Relaxed surfaces of MnTi2O6 (P42/mnm)

Miller indices refer to the conventional cell with roughly a = 4.5 Å, c = 8.8 Å. A slab's termination, or an adsorbate's site, needn't be the most stable one. Unless it was free, the lattice is the bulk crystal's, which may come from another functional.

A (110) slab with NH3 added as an adsorbate (3 H, 12 Mn, 1 N, 72 O and 24 Ti atoms, net moment 2 μB), relaxed in r2SCAN+U with the first 36 atoms held:
112
Lattice="8.8162 0 0 0 12.8209 0 0 0 23.6864" pbc="T T F"
O 1.356 3.193 6.141
O 4.425 3.205 6.145
O 7.452 3.202 6.122
O 1.357 9.613 6.122
O 4.384 9.616 6.144
O 7.453 9.604 6.141
Mn 4.401 0.008 7.244
O 0.006 1.242 7.214
O 2.897 1.229 7.17
O 5.893 1.197 7.178
Ti 5.983 3.21 7.164
O 0.008 5.172 7.203
O 2.901 5.19 7.155
O 5.895 5.223 7.165
Mn 4.408 6.418 7.244
O 2.916 7.607 7.177
O 5.911 7.64 7.17
O 8.804 7.652 7.214
Ti 2.827 9.619 7.164
O 2.914 11.632 7.165
O 5.909 11.602 7.154
O 8.8 11.583 7.201
Ti 3.087 3.21 7.333
Mn 8.811 3.206 7.323
Ti 5.723 9.623 7.332
Mn 8.814 9.615 7.322
Ti 7.329 0.006 7.525
Ti 1.481 6.413 7.526
Ti 7.333 6.408 7.525
Ti 1.476 12.815 7.525
O 1.425 3.215 8.635
O 7.409 3.213 8.59
O 1.4 9.624 8.59
O 7.384 9.624 8.636
O 4.402 3.213 8.684
O 4.406 9.623 8.682
O 1.43 6.399 9.348
O 7.379 6.399 9.348
O 4.408 12.813 9.329
O 4.409 6.401 9.353
O 1.414 12.811 9.351
O 7.39 12.813 9.353
Ti 1.481 3.196 10.528
Ti 7.332 9.62 10.535
Ti 5.785 0.001 10.593
O 2.964 1.948 10.586
O 8.808 1.884 10.584
O 5.852 1.952 10.577
Mn 4.407 3.194 10.644
Ti 7.327 3.209 10.595
O 2.968 4.451 10.622
O 5.847 4.45 10.612
O 8.806 4.521 10.595
Ti 3.027 6.394 10.607
Ti 5.783 6.414 10.614
Mn 8.812 6.413 10.571
O 8.814 8.294 10.568
O 2.968 8.365 10.575
O 5.843 8.366 10.595
Ti 1.483 9.606 10.639
Mn 4.404 9.613 10.588
O 2.966 10.857 10.583
O 5.843 10.858 10.604
O 8.812 10.934 10.602
Ti 3.024 12.818 10.584
Mn 8.811 12.817 10.598
O 1.421 0 11.837
O 7.389 0.002 11.842
O 1.408 6.427 11.808
O 7.403 6.429 11.813
O 4.4 12.813 11.845
O 4.402 6.434 11.892
O 4.41 3.146 12.506
O 7.377 3.176 12.548
O 1.427 9.595 12.546
O 4.401 9.608 12.497
O 1.431 3.175 12.558
O 7.411 9.593 12.591
Ti 1.475 6.389 13.625
Ti 7.337 6.404 13.631
Ti 1.476 12.817 13.664
Ti 7.33 12.818 13.67
Ti 3.087 9.599 13.845
Mn 0.003 3.195 13.877
Ti 2.829 3.175 13.883
Ti 5.965 3.18 13.909
O 2.919 5.193 13.872
O 5.891 5.19 13.873
O 8.813 5.169 13.94
Mn 8.813 9.601 13.854
Mn 4.404 12.795 13.933
O 2.936 1.188 14.038
O 5.874 1.193 14.038
O 8.815 1.223 13.988
Mn 4.409 6.378 13.994
O 0.011 7.645 13.962
O 2.915 7.604 14.013
O 5.886 7.581 14.006
Ti 5.984 9.604 14.014
O 0.008 11.567 13.969
O 2.892 11.577 14.027
O 5.904 11.604 14.011
O 1.412 3.22 15.015
O 7.397 3.22 15.009
O 1.356 9.585 15.039
O 4.425 9.59 15.038
O 4.403 3.336 15.133
O 7.451 9.593 15.059
H 4.396 4.203 15.614
N 4.404 6.092 15.863
H 3.602 6.584 16.253
H 5.223 6.552 16.257

A (110) slab with NH3 added as an adsorbate (3 H, 12 Mn, 1 N, 72 O and 24 Ti atoms), relaxed in r2SCAN+U with the first 36 atoms held:
112
Lattice="8.8162 0 0 0 12.8209 0 0 0 23.6864" pbc="T T F"
O 1.356 3.193 6.141
O 4.425 3.205 6.145
O 7.452 3.202 6.122
O 1.357 9.613 6.122
O 4.384 9.616 6.144
O 7.453 9.604 6.141
Mn 4.401 0.008 7.244
O 0.006 1.242 7.214
O 2.897 1.229 7.17
O 5.893 1.197 7.178
Ti 5.983 3.21 7.164
O 0.008 5.172 7.203
O 2.901 5.19 7.155
O 5.895 5.223 7.165
Mn 4.408 6.418 7.244
O 2.916 7.607 7.177
O 5.911 7.64 7.17
O 8.804 7.652 7.214
Ti 2.827 9.619 7.164
O 2.914 11.632 7.165
O 5.909 11.602 7.154
O 8.8 11.583 7.201
Ti 3.087 3.21 7.333
Mn 8.811 3.206 7.323
Ti 5.723 9.623 7.332
Mn 8.814 9.615 7.322
Ti 7.329 0.006 7.525
Ti 1.481 6.413 7.526
Ti 7.333 6.408 7.525
Ti 1.476 12.815 7.525
O 1.425 3.215 8.635
O 7.409 3.213 8.59
O 1.4 9.624 8.59
O 7.384 9.624 8.636
O 4.402 3.213 8.684
O 4.406 9.623 8.682
O 4.401 -0.001 9.327
O 7.392 -0.001 9.351
O 1.438 6.399 9.353
O 4.401 6.399 9.365
O 7.375 6.399 9.351
O 1.419 12.819 9.351
Ti 1.475 3.199 10.534
O 8.812 1.889 10.585
O 2.964 1.96 10.587
O 5.845 1.961 10.564
Mn 4.404 3.202 10.585
Ti 7.33 3.203 10.631
O 2.969 4.455 10.618
O 5.84 4.455 10.597
O 8.811 4.524 10.588
Ti 3.009 6.415 10.596
Ti 5.801 6.424 10.589
Mn 8.813 6.416 10.57
O 0.001 8.284 10.568
O 2.968 8.352 10.593
O 5.835 8.351 10.598
Ti 1.482 9.617 10.646
Mn 4.402 9.615 10.638
Ti 7.326 9.623 10.572
O 0.002 10.94 10.593
O 2.966 10.865 10.59
O 5.837 10.868 10.598
Ti 3.024 12.812 10.59
Ti 5.785 12.811 10.583
Mn 8.814 12.816 10.592
O 1.419 0.006 11.835
O 4.408 0.02 11.844
O 7.389 0.008 11.831
O 1.405 6.412 11.811
O 7.401 6.413 11.806
O 4.409 6.405 11.93
O 4.41 3.161 12.493
O 7.381 3.187 12.549
O 1.424 9.608 12.53
O 4.403 9.622 12.494
O 7.381 9.608 12.539
O 1.393 3.191 12.594
Ti 1.462 6.406 13.621
Ti 7.343 6.424 13.616
Ti 1.481 12.803 13.661
Ti 7.338 12.806 13.656
Ti 5.726 3.182 13.821
Mn 4.401 6.383 13.848
Mn 4.408 0.016 13.926
Mn 8.806 3.188 13.859
O 2.921 5.195 13.893
O 5.898 5.178 13.911
O 2.944 7.571 13.943
O 5.859 7.57 13.946
O 8.813 7.632 13.944
Mn 8.803 9.608 13.863
O 2.912 1.205 14.033
O 5.911 1.232 14.046
O 8.803 1.246 13.979
Ti 2.818 3.182 14.007
O 8.794 5.164 13.952
Ti 2.929 9.623 13.979
Ti 5.898 9.629 13.956
O 2.926 11.627 13.994
O 5.884 11.636 14.003
O 8.811 11.588 13.974
O 7.447 3.232 15.042
O 4.387 3.285 15.045
O 1.413 9.58 14.996
O 4.409 9.57 15.049
O 7.398 9.58 15.004
O 1.364 3.228 15.066
N 4.406 6.214 15.857
H 4.431 5.206 16.032
H 3.575 6.63 16.262
H 5.219 6.674 16.253

A (110) slab with NH3 added as an adsorbate (3 H, 12 Mn, 1 N, 72 O and 24 Ti atoms), relaxed in r2SCAN+U with the first 36 atoms held:
112
Lattice="8.8162 0 0 0 12.8209 0 0 0 23.6864" pbc="T T F"
O 1.356 3.193 6.141
O 4.425 3.205 6.145
O 7.452 3.202 6.122
O 1.357 9.613 6.122
O 4.384 9.616 6.144
O 7.453 9.604 6.141
Mn 4.401 0.008 7.244
O 0.006 1.242 7.214
O 2.897 1.229 7.17
O 5.893 1.197 7.178
Ti 5.983 3.21 7.164
O 0.008 5.172 7.203
O 2.901 5.19 7.155
O 5.895 5.223 7.165
Mn 4.408 6.418 7.244
O 2.916 7.607 7.177
O 5.911 7.64 7.17
O 8.804 7.652 7.214
Ti 2.827 9.619 7.164
O 2.914 11.632 7.165
O 5.909 11.602 7.154
O 8.8 11.583 7.201
Ti 3.087 3.21 7.333
Mn 8.811 3.206 7.323
Ti 5.723 9.623 7.332
Mn 8.814 9.615 7.322
Ti 7.329 0.006 7.525
Ti 1.481 6.413 7.526
Ti 7.333 6.408 7.525
Ti 1.476 12.815 7.525
O 1.425 3.215 8.635
O 7.409 3.213 8.59
O 1.4 9.624 8.59
O 7.384 9.624 8.636
O 4.402 3.213 8.684
O 4.406 9.623 8.682
O 1.437 6.402 9.352
O 4.405 6.403 9.361
O 7.374 6.401 9.351
O 1.426 12.812 9.362
O 4.405 12.814 9.364
O 7.382 12.813 9.363
Ti 2.979 -0.001 10.555
O 2.972 1.933 10.589
O 5.842 1.937 10.579
O 8.808 1.873 10.577
Ti 1.48 3.205 10.572
Mn 4.408 3.196 10.632
Ti 7.326 3.209 10.644
O 2.974 4.458 10.613
O 5.84 4.456 10.601
O 8.809 4.526 10.585
Ti 3.01 6.402 10.59
Ti 5.8 6.416 10.589
Mn 8.813 6.411 10.569
O 0.001 8.29 10.563
O 2.968 8.359 10.582
O 5.836 8.357 10.593
Ti 1.483 9.607 10.646
Mn 4.402 9.615 10.633
Ti 7.33 9.613 10.575
O 0.001 10.944 10.594
O 2.969 10.878 10.597
O 5.834 10.881 10.607
Ti 5.83 12.815 10.556
Mn 8.812 12.819 10.608
O 1.416 0.003 11.841
O 7.393 0.004 11.841
O 1.406 6.421 11.806
O 7.404 6.418 11.805
O 4.404 0.005 11.925
O 4.405 6.423 11.921
O 1.426 3.181 12.537
O 4.408 3.168 12.488
O 7.386 3.181 12.527
O 1.424 9.6 12.526
O 4.4 9.604 12.488
O 7.383 9.602 12.535
Ti 1.462 6.404 13.618
Ti 7.35 6.405 13.617
Ti 1.471 12.81 13.661
Mn 4.406 12.811 13.707
Ti 7.34 12.813 13.661
Mn 4.405 6.387 13.84
Mn 0.004 3.194 13.86
Ti 2.909 3.192 13.938
O 2.931 5.205 13.876
O 5.878 5.204 13.876
O 8.813 5.165 13.939
O 2.939 7.578 13.948
O 5.871 7.578 13.949
Ti 5.898 9.6 13.947
Mn 8.807 9.606 13.859
O 2.973 11.626 13.933
O 5.837 11.627 13.937
O 2.978 1.172 13.97
O 5.832 1.172 13.966
O 8.813 1.221 13.964
Ti 5.878 3.194 13.963
O 8.813 7.637 13.952
Ti 2.939 9.6 13.971
O 8.813 11.583 13.952
O 1.418 3.197 14.999
O 7.387 3.196 14.99
O 1.421 9.613 14.989
O 4.412 9.569 15.047
O 7.395 9.612 14.999
O 4.399 3.284 15.054
N 4.403 6.208 15.849
H 4.395 5.198 16.02
H 5.228 6.637 16.251
H 3.584 6.65 16.251

A (110) slab (12 Mn, 72 O and 24 Ti atoms), relaxed in r2SCAN+U with the first 36 atoms held:
108
Lattice="8.8162 0 0 0 12.8209 0 0 0 23.6864" pbc="T T F"
O 1.356 3.193 6.141
O 4.425 3.205 6.145
O 7.452 3.202 6.122
O 1.357 9.613 6.122
O 4.384 9.616 6.144
O 7.453 9.604 6.141
Mn 4.401 0.008 7.244
O 0.006 1.242 7.214
O 2.897 1.229 7.17
O 5.893 1.197 7.178
Ti 5.983 3.21 7.164
O 0.008 5.172 7.203
O 2.901 5.19 7.155
O 5.895 5.223 7.165
Mn 4.408 6.418 7.244
O 2.916 7.607 7.177
O 5.911 7.64 7.17
O 8.804 7.652 7.214
Ti 2.827 9.619 7.164
O 2.914 11.632 7.165
O 5.909 11.602 7.154
O 8.8 11.583 7.201
Ti 3.087 3.21 7.333
Mn 8.811 3.206 7.323
Ti 5.723 9.623 7.332
Mn 8.814 9.615 7.322
Ti 7.329 0.006 7.525
Ti 1.481 6.413 7.526
Ti 7.333 6.408 7.525
Ti 1.476 12.815 7.525
O 1.425 3.215 8.635
O 7.409 3.213 8.59
O 1.4 9.624 8.59
O 7.384 9.624 8.636
O 4.402 3.213 8.684
O 4.406 9.623 8.682
O 1.429 6.405 9.361
O 4.405 6.407 9.363
O 7.382 6.404 9.361
O 1.427 12.815 9.36
O 4.404 12.818 9.362
O 7.381 12.815 9.361
Ti 2.979 0.002 10.555
Mn 8.812 0 10.607
O 2.974 1.939 10.591
O 5.839 1.942 10.582
O 8.807 1.877 10.577
Ti 1.479 3.202 10.586
Mn 4.408 3.204 10.632
O 2.976 4.47 10.604
O 5.838 4.467 10.593
O 8.808 4.534 10.588
Ti 2.98 6.403 10.557
Ti 5.83 6.417 10.556
Mn 8.813 6.41 10.606
O 0.001 8.287 10.576
O 5.834 8.349 10.591
O 2.97 8.353 10.582
Mn 4.401 9.615 10.632
Ti 7.33 9.619 10.586
O 0.002 10.944 10.589
O 2.97 10.878 10.593
O 5.833 10.881 10.603
Ti 5.829 12.818 10.556
Ti 7.326 3.208 10.653
Ti 1.483 9.611 10.653
O 1.414 0.004 11.835
O 7.394 0.004 11.835
O 1.414 6.417 11.835
O 7.395 6.414 11.835
O 4.404 0.004 11.918
O 4.405 6.416 11.919
O 1.425 3.197 12.527
O 4.408 3.196 12.483
O 7.384 3.199 12.521
O 1.425 9.606 12.521
O 4.401 9.608 12.483
O 7.384 9.608 12.527
Mn 4.404 -0.001 13.702
Ti 1.469 6.406 13.659
Mn 4.405 6.41 13.703
Ti 7.34 6.408 13.659
Ti 1.469 12.817 13.659
Ti 7.34 12.819 13.659
O 2.972 1.178 13.942
O 5.837 1.178 13.939
Mn 0.003 3.201 13.859
O 2.971 5.226 13.925
O 5.838 5.225 13.924
O 8.812 5.175 13.947
O 2.972 7.588 13.941
O 5.837 7.588 13.942
Ti 5.891 9.614 13.95
Mn 8.806 9.611 13.859
O 2.971 11.636 13.924
O 5.838 11.636 13.927
O 8.812 11.585 13.947
O 8.813 1.229 13.953
Ti 2.919 3.202 13.951
Ti 5.868 3.203 13.974
O 8.813 7.639 13.953
Ti 2.941 9.613 13.974
O 1.414 3.202 14.989
O 4.397 3.207 15.038
O 7.391 3.201 14.982
O 1.418 9.612 14.982
O 4.412 9.618 15.037
O 7.395 9.611 14.989
